Relaxed structures from a DFT study of interstitial W at the 30° Shockley partial in Si (Fd-3m)

They can include metastable forms and reference structures, such as a clean host or a free molecule. Learned potentials proposed many of the starting structures, and made any amorphous part.

The defect in the dipole's cell (Si576W), relaxed in r2SCAN:
577
Lattice="20.5541 -18.8822 0.9265 19.5229 18.8822 -0.7957 0 0 15.3992" pbc="T T T"
Si 11.992 9.031 -0.319
Si 27.57 9.817 -0.254
Si 16.497 5.887 -0.151
Si 25.372 6.694 -0.184
Si 25.356 9.036 -0.187
Si 14.235 9.804 -0.205
Si 14.264 12.169 -0.187
Si 16.547 3.531 -0.084
Si 23.21 3.535 -0.076
Si 23.168 5.888 -0.125
Si 18.722 6.668 -0.122
Si 18.706 9.024 -0.138
Si 20.929 9.809 -0.133
Si 20.94 12.165 -0.104
Si 16.504 12.951 -0.116
Si 23.159 12.953 -0.129
Si 23.197 15.308 -0.064
Si 21.007 2.742 -0.049
Si 16.566 15.311 -0.044
Si 18.807 16.107 -0.018
Si 12.38 -0.412 0.142
Si 18.915 -0.399 0.084
Si 14.55 0.389 0.069
Si 21.119 0.388 0.062
Si 25.756 -2.743 0.246
Si 12.424 -2.78 0.267
Si 28.094 -6.661 0.399
Si 10.29 -6.037 0.438
Si 10.286 -3.728 0.438
Si 30.329 -3.441 0.438
Si 30.33 -5.835 0.498
Si 8.052 -6.731 0.564
Si 5.88 -2.77 0.674
Si 32.624 -2.771 0.803
Si 5.957 -0.39 0.85
Si 3.794 0.412 0.941
Si 39.556 -0.407 1.07
Si 37.363 0.394 1.121
Si 32.984 -0.449 1.157
Si 4.066 2.766 1.163
Si 6.333 3.532 1.243
Si 6.377 5.896 1.319
Si 33.085 3.577 1.438
Si 33.132 5.922 1.469
Si 8.626 6.65 1.518
Si 30.877 2.812 1.592
Si 28.703 6.694 1.617
Si 28.695 9.041 1.646
Si 10.875 9.844 1.579
Si 9.189 -0.625 1.719
Si 10.949 2.694 1.681
Si 26.521 3.585 1.75
Si 13.135 5.88 1.68
Si 26.489 5.923 1.726
Si 15.358 9.028 1.736
Si 28.876 -0.401 1.839
Si 30.992 0.494 1.796
Si 24.34 2.757 1.845
Si 13.172 3.517 1.762
Si 19.84 5.881 1.811
Si 15.366 6.667 1.758
Si 22.056 6.667 1.801
Si 22.036 9.019 1.789
Si 17.59 9.809 1.783
Si 24.251 9.803 1.753
Si 17.61 12.168 1.811
Si 24.254 12.151 1.777
Si 19.839 12.954 1.829
Si 24.486 0.404 1.925
Si 17.676 2.743 1.863
Si 19.892 3.527 1.869
Si 19.892 15.311 1.9
Si 22.116 16.109 1.884
Si 15.596 -0.401 2.042
Si 22.278 -0.398 1.979
Si 11.248 0.368 2.038
Si 17.801 0.39 2.004
Si 17.959 -16.118 2.098
Si 20.186 -15.321 2.08
Si 20.18 -3.536 2.113
Si 15.726 -2.755 2.129
Si 22.399 -2.752 2.116
Si 20.238 -12.964 2.152
Si 15.819 -12.169 2.201
Si 22.468 -12.18 2.168
Si 15.82 -9.817 2.229
Si 22.486 -9.821 2.197
Si 18.036 -9.03 2.193
Si 24.719 -9.042 2.243
Si 18.016 -6.676 2.18
Si 24.709 -6.68 2.22
Si 13.572 -5.909 2.244
Si 20.234 -5.891 2.17
Si 13.528 -3.555 2.193
Si 26.905 -3.535 2.207
Si 11.39 -9.068 2.35
Si 26.941 -5.896 2.296
Si 9.172 -2.885 2.33
Si 29.124 -2.705 2.297
Si 29.201 -9.85 2.402
Si 11.377 -6.73 2.373
Si 31.451 -6.655 2.463
Si 6.944 -5.956 2.503
Si 6.964 -3.617 2.548
Si 33.707 -5.923 2.658
Si 33.762 -3.563 2.729
Si 7.261 0.367 2.698
Si 36.02 -2.772 2.815
Si 2.726 -0.405 2.858
Si 0.538 0.4 2.909
Si 36.27 -0.411 3.038
Si 34.088 0.388 3.109
Si 7.478 2.708 3.151
Si 34.171 2.759 3.315
Si 32.064 6.716 3.422
Si 9.748 3.434 3.537
Si 9.753 5.826 3.477
Si 11.993 9.032 3.532
Si 29.724 3.725 3.573
Si 29.826 6.029 3.564
Si 11.987 6.65 3.578
Si 27.58 9.81 3.588
W 29.75 1.355 3.663
Si 14.315 2.736 3.728
Si 27.509 2.87 3.722
Si 16.493 5.882 3.699
Si 23.177 5.886 3.724
Si 18.719 6.665 3.727
Si 25.387 6.677 3.675
Si 18.706 9.023 3.71
Si 25.365 9.026 3.667
Si 14.233 9.809 3.65
Si 20.93 9.809 3.716
Si 14.258 12.176 3.675
Si 20.947 12.166 3.742
Si 16.499 12.953 3.739
Si 23.168 12.954 3.717
Si 27.603 0.446 3.8
Si 21.024 2.744 3.801
Si 16.54 3.525 3.767
Si 23.23 3.533 3.776
Si 16.555 15.313 3.816
Si 23.219 15.311 3.78
Si 18.794 16.107 3.838
Si 18.956 -0.397 3.918
Si 25.489 -0.443 3.911
Si 14.439 0.385 3.949
Si 21.159 0.391 3.898
Si 21.277 -16.114 3.995
Si 16.865 -15.324 4.046
Si 23.519 -15.319 4.021
Si 19.057 -2.751 4.027
Si 12.227 -0.43 4.047
Si 16.91 -12.966 4.112
Si 23.577 -12.96 4.095
Si 19.131 -12.177 4.085
Si 19.143 -9.82 4.115
Si 21.367 -9.037 4.118
Si 21.349 -6.68 4.103
Si 16.905 -5.893 4.106
Si 23.576 -5.903 4.131
Si 16.85 -3.541 4.053
Si 23.521 -3.547 4.066
Si 12.417 -2.776 4.124
Si 25.754 -2.785 4.108
Si 25.819 -12.185 4.161
Si 12.512 -9.834 4.246
Si 25.845 -9.817 4.183
Si 14.717 -9.031 4.166
Si 14.695 -6.682 4.157
Si 28.086 -9.036 4.299
Si 28.095 -6.655 4.251
Si 10.246 -5.917 4.294
Si 10.227 -3.556 4.301
Si 30.343 -3.436 4.282
Si 8.047 -6.726 4.409
Si 30.333 -5.83 4.351
Si 5.922 -2.791 4.514
Si 6.138 -0.429 4.636
Si 32.64 -2.774 4.651
Si 3.932 0.393 4.743
Si 39.501 -0.407 4.948
Si 37.31 0.396 5.015
Si 4.085 2.758 5.002
Si 33.103 -0.483 5.053
Si 6.347 3.522 5.076
Si 6.386 5.89 5.16
Si 33.105 3.612 5.258
Si 33.143 5.948 5.338
Si 8.632 6.648 5.363
Si 10.876 9.846 5.429
Si 31.114 0.544 5.477
Si 10.921 2.68 5.545
Si 13.126 5.869 5.533
Si 28.69 6.712 5.522
Si 28.688 9.053 5.504
Si 30.928 2.821 5.557
Si 13.157 3.501 5.616
Si 26.484 5.913 5.61
Si 15.36 6.658 5.608
Si 22.058 6.665 5.648
Si 15.357 9.02 5.584
Si 22.036 9.017 5.636
Si 17.59 9.804 5.632
Si 24.251 9.801 5.601
Si 24.25 12.149 5.63
Si 17.681 2.743 5.708
Si 24.318 2.753 5.725
Si 19.895 3.528 5.715
Si 26.499 3.57 5.689
Si 19.842 5.882 5.658
Si 17.614 12.163 5.657
Si 19.844 12.953 5.675
Si 19.901 15.31 5.742
Si 22.128 16.11 5.723
Si 15.632 -0.402 5.846
Si 28.999 -0.306 5.806
Si 17.827 0.391 5.823
Si 24.443 0.401 5.844
Si 20.18 -15.318 5.933
Si 22.247 -0.402 5.851
Si 17.951 -16.116 5.954
Si 20.235 -12.961 6.003
Si 22.465 -12.173 6.02
Si 22.488 -9.813 6.047
Si 18.039 -9.026 6.045
Si 18.015 -6.674 6.034
Si 20.232 -5.892 6.022
Si 13.535 -3.559 6.041
Si 20.176 -3.537 5.965
Si 15.732 -2.756 5.97
Si 22.392 -2.755 5.973
Si 11.092 0.348 5.987
Si 15.829 -12.158 6.056
Si 15.824 -9.809 6.083
Si 24.722 -9.032 6.095
Si 24.718 -6.668 6.072
Si 13.577 -5.911 6.086
Si 26.931 -3.508 6.071
Si 29.161 -2.661 6.128
Si 11.389 -9.073 6.177
Si 11.38 -6.735 6.173
Si 26.955 -5.877 6.15
Si 29.203 -9.851 6.25
Si 31.448 -6.653 6.317
Si 9.146 -2.875 6.306
Si 6.938 -5.959 6.356
Si 6.946 -3.622 6.425
Si 33.699 -5.905 6.522
Si 33.741 -3.539 6.604
Si 7.098 0.395 6.649
Si 36.007 -2.768 6.678
Si 2.785 -0.403 6.653
Si 0.592 0.4 6.717
Si 9.146 -0.622 6.961
Si 36.229 -0.41 6.955
Si 7.45 2.726 7.02
Si 34.04 0.401 7.051
Si 34.161 2.776 7.156
Si 9.746 5.831 7.33
Si 32.025 6.719 7.281
Si 9.733 3.443 7.392
Si 29.811 5.947 7.424
Si 11.984 6.65 7.428
Si 11.993 9.03 7.38
Si 27.566 9.822 7.437
Si 29.805 3.607 7.451
Si 16.499 5.885 7.547
Si 25.37 6.688 7.536
Si 25.356 9.032 7.522
Si 14.235 9.805 7.497
Si 14.266 12.171 7.518
Si 14.329 2.735 7.573
Si 27.634 2.779 7.586
Si 16.548 3.53 7.613
Si 23.203 3.532 7.641
Si 23.165 5.886 7.578
Si 18.723 6.667 7.576
Si 18.708 9.023 7.56
Si 20.93 9.807 7.565
Si 20.942 12.163 7.593
Si 16.507 12.949 7.584
Si 23.161 12.952 7.568
Si 23.199 15.307 7.633
Si 27.788 0.432 7.674
Si 21.001 2.741 7.659
Si 16.57 15.307 7.657
Si 18.812 16.106 7.683
Si 21.29 -16.114 7.837
Si 12.381 -0.412 7.839
Si 18.913 -0.4 7.779
Si 25.599 -0.393 7.756
Si 14.551 0.388 7.766
Si 21.117 0.387 7.76
Si 16.862 -15.319 7.901
Si 23.53 -15.322 7.861
Si 23.582 -12.963 7.938
Si 19.135 -12.174 7.938
Si 16.841 -3.539 7.905
Si 23.533 -3.536 7.915
Si 19.048 -2.752 7.879
Si 16.915 -12.962 7.967
Si 25.824 -12.192 8.005
Si 19.147 -9.817 7.965
Si 25.846 -9.822 8.03
Si 14.708 -9.033 8.018
Si 21.371 -9.032 7.969
Si 14.683 -6.684 8.01
Si 21.355 -6.675 7.953
Si 16.894 -5.892 7.958
Si 23.581 -5.894 7.981
Si 12.424 -2.78 7.966
Si 25.757 -2.744 7.953
Si 12.494 -9.818 8.1
Si 28.085 -9.04 8.148
Si 28.092 -6.66 8.104
Si 10.29 -6.037 8.137
Si 10.286 -3.728 8.137
Si 30.328 -3.438 8.137
Si 30.325 -5.831 8.202
Si 8.05 -6.728 8.255
Si 5.882 -2.771 8.37
Si 32.6 -2.713 8.519
Si 5.96 -0.39 8.545
Si 3.799 0.412 8.635
Si 39.59 -0.412 8.776
Si 37.41 0.395 8.834
Si 4.067 2.767 8.861
Si 6.334 3.532 8.942
Si 32.831 -0.369 8.955
Si 6.378 5.896 9.018
Si 33.112 3.601 9.127
Si 33.134 5.941 9.181
Si 8.627 6.649 9.217
Si 28.683 6.746 9.336
Si 28.68 9.076 9.347
Si 10.877 9.842 9.277
Si 9.189 -0.625 9.416
Si 10.949 2.693 9.379
Si 30.896 2.892 9.374
Si 13.135 5.878 9.379
Si 26.492 5.91 9.446
Si 15.36 9.023 9.433
Si 13.172 3.515 9.46
Si 26.525 3.557 9.505
Si 19.837 5.882 9.511
Si 15.367 6.663 9.456
Si 22.053 6.667 9.502
Si 22.035 9.02 9.488
Si 17.592 9.806 9.482
Si 24.249 9.81 9.455
Si 17.614 12.164 9.51
Si 24.253 12.156 9.477
Si 19.843 12.952 9.528
Si 28.824 -0.371 9.646
Si 17.67 2.742 9.564
Si 24.331 2.75 9.562
Si 19.883 3.527 9.572
Si 19.898 15.308 9.599
Si 22.122 16.109 9.582
Si 15.595 -0.401 9.74
Si 22.253 -0.401 9.685
Si 11.248 0.367 9.736
Si 17.798 0.39 9.701
Si 24.449 0.395 9.654
Si 17.97 -16.116 9.796
Si 20.194 -15.318 9.779
Si 20.177 -3.537 9.813
Si 15.726 -2.755 9.828
Si 22.393 -2.753 9.818
Si 20.243 -12.961 9.851
Si 15.822 -12.159 9.905
Si 22.472 -12.177 9.868
Si 15.822 -9.811 9.931
Si 22.488 -9.818 9.897
Si 18.038 -9.027 9.893
Si 24.72 -9.039 9.943
Si 18.016 -6.675 9.88
Si 24.71 -6.677 9.922
Si 13.572 -5.906 9.944
Si 20.232 -5.891 9.87
Si 13.528 -3.553 9.893
Si 26.903 -3.524 9.918
Si 30.891 0.622 9.942
Si 26.942 -5.888 9.999
Si 9.173 -2.884 10.028
Si 29.126 -2.699 9.995
Si 29.202 -9.851 10.101
Si 11.386 -9.063 10.054
Si 11.376 -6.726 10.074
Si 31.452 -6.657 10.16
Si 6.943 -5.954 10.2
Si 6.964 -3.616 10.245
Si 33.704 -5.907 10.355
Si 33.75 -3.542 10.424
Si 7.26 0.365 10.397
Si 36.02 -2.776 10.511
Si 2.746 -0.406 10.558
Si 0.565 0.4 10.609
Si 36.304 -0.422 10.73
Si 34.135 0.38 10.804
Si 7.478 2.707 10.85
Si 34.197 2.761 11.004
Si 32.027 6.713 11.126
Si 9.748 3.433 11.236
Si 9.753 5.824 11.176
Si 11.994 9.028 11.229
Si 29.787 3.722 11.263
Si 29.783 6.03 11.255
Si 11.988 6.648 11.276
Si 14.234 9.806 11.344
Si 27.573 9.829 11.294
Si 14.312 2.735 11.428
Si 27.645 2.776 11.419
Si 16.492 5.881 11.399
Si 23.172 5.888 11.426
Si 18.717 6.665 11.428
Si 25.381 6.685 11.376
Si 18.706 9.022 11.411
Si 25.362 9.034 11.368
Si 20.929 9.809 11.416
Si 14.261 12.173 11.362
Si 20.948 12.166 11.443
Si 16.502 12.949 11.435
Si 23.168 12.959 11.417
Si 27.692 0.407 11.537
Si 21.014 2.743 11.504
Si 16.536 3.524 11.468
Si 23.218 3.534 11.481
Si 16.559 15.308 11.508
Si 23.22 15.314 11.48
Si 18.798 16.105 11.534
Si 18.943 -0.398 11.62
Si 25.519 -0.396 11.612
Si 14.439 0.386 11.649
Si 21.14 0.39 11.601
Si 21.283 -16.114 11.695
Si 16.883 -15.317 11.743
Si 23.523 -15.319 11.721
Si 19.054 -2.751 11.727
Si 12.227 -0.429 11.747
Si 16.918 -12.961 11.811
Si 23.579 -12.96 11.795
Si 19.137 -12.173 11.785
Si 19.146 -9.816 11.814
Si 21.37 -9.034 11.818
Si 21.351 -6.677 11.803
Si 16.903 -5.894 11.806
Si 23.576 -5.897 11.831
Si 16.848 -3.541 11.753
Si 23.524 -3.541 11.765
Si 12.417 -2.775 11.824
Si 25.743 -2.743 11.805
Si 25.821 -12.185 11.861
Si 12.509 -9.837 11.946
Si 25.845 -9.818 11.882
Si 14.713 -9.031 11.865
Si 14.693 -6.682 11.857
Si 28.094 -6.658 11.95
Si 28.085 -9.038 11.998
Si 10.245 -5.913 11.996
Si 30.332 -5.838 12.046
Si 10.227 -3.553 12.002
Si 30.344 -3.448 11.983
Si 8.043 -6.713 12.112
Si 5.924 -2.793 12.216
Si 32.634 -2.741 12.346
Si 6.143 -0.43 12.339
Si 3.938 0.392 12.448
Si 30.937 0.614 12.41
Si 39.527 -0.41 12.641
Si 32.993 -0.409 12.694
Si 37.345 0.395 12.694
Si 4.086 2.757 12.703
Si 6.348 3.521 12.777
Si 6.387 5.889 12.86
Si 33.128 3.606 12.955
Si 33.139 5.944 13.025
Si 30.925 2.863 13.084
Si 8.632 6.646 13.062
Si 10.876 9.841 13.126
Si 10.921 2.68 13.246
Si 13.125 5.869 13.233
Si 28.686 6.737 13.207
Si 28.683 9.069 13.206
Si 13.155 3.501 13.317
Si 26.526 3.556 13.336
Si 26.491 5.91 13.294
Si 15.36 6.658 13.307
Si 22.055 6.668 13.349
Si 15.357 9.02 13.281
Si 22.034 9.02 13.337
Si 17.59 9.804 13.332
Si 24.247 9.81 13.299
Si 24.248 12.155 13.33
Si 28.98 -0.347 13.382
Si 17.676 2.744 13.409
Si 24.331 2.749 13.41
Si 19.889 3.528 13.415
Si 19.84 5.883 13.359
Si 17.614 12.164 13.357
Si 19.843 12.953 13.375
Si 19.9 15.31 13.442
Si 22.127 16.111 13.424
Si 15.63 -0.402 13.549
Si 22.234 -0.402 13.55
Si 17.824 0.392 13.528
Si 24.424 0.394 13.524
Si 20.185 -15.317 13.634
Si 17.959 -16.118 13.652
Si 20.238 -12.96 13.702
Si 15.826 -12.158 13.75
Si 22.468 -12.173 13.72
Si 22.488 -9.813 13.747
Si 18.038 -9.027 13.744
Si 18.013 -6.675 13.734
Si 20.23 -5.893 13.722
Si 13.535 -3.557 13.742
Si 20.174 -3.538 13.665
Si 15.731 -2.756 13.671
Si 22.388 -2.754 13.67
Si 11.092 0.348 13.688
Si 15.823 -9.81 13.78
Si 24.722 -9.032 13.795
Si 24.717 -6.669 13.77
Si 13.577 -5.91 13.786
Si 26.952 -5.877 13.845
Si 26.92 -3.508 13.76
Si 29.155 -2.68 13.83
Si 29.203 -9.853 13.948
Si 11.388 -9.07 13.875
Si 11.38 -6.733 13.874
Si 31.449 -6.659 14.011
Si 9.147 -2.874 14.008
Si 6.937 -5.957 14.063
Si 6.947 -3.621 14.13
Si 33.701 -5.917 14.206
Si 33.749 -3.556 14.277
Si 36.009 -2.775 14.366
Si 2.784 -0.403 14.358
Si 0.59 0.399 14.422
Si 7.099 0.395 14.353
Si 36.224 -0.412 14.595
Si 9.146 -0.622 14.664
Si 34.042 0.413 14.654
Si 7.45 2.726 14.721
Si 34.159 2.774 14.865
Si 9.746 5.831 15.031
Si 32.026 6.71 14.971
Si 9.732 3.443 15.093
Si 29.824 3.563 15.069
Si 29.821 5.914 15.077
Si 11.983 6.651 15.128
Si 27.642 2.772 15.244
Si 27.82 0.427 15.304
Si 14.328 2.736 15.275
Si 25.62 -0.393 15.41
Si 21.289 -16.115 15.539
Si 16.861 -15.321 15.598
Si 23.53 -15.323 15.561
Si 23.582 -12.964 15.639
Si 19.133 -12.176 15.636
Si 16.841 -3.539 15.605
Si 23.532 -3.536 15.61
Si 19.049 -2.752 15.579
Si 16.912 -12.964 15.66
Si 25.824 -12.193 15.705
Si 19.146 -9.818 15.664
Si 25.846 -9.823 15.729
Si 14.707 -9.036 15.715
Si 21.37 -9.033 15.669
Si 14.683 -6.686 15.709
Si 21.355 -6.676 15.652
Si 16.893 -5.893 15.657
Si 23.582 -5.894 15.679
Si 12.494 -9.825 15.795
Si 28.086 -9.041 15.845
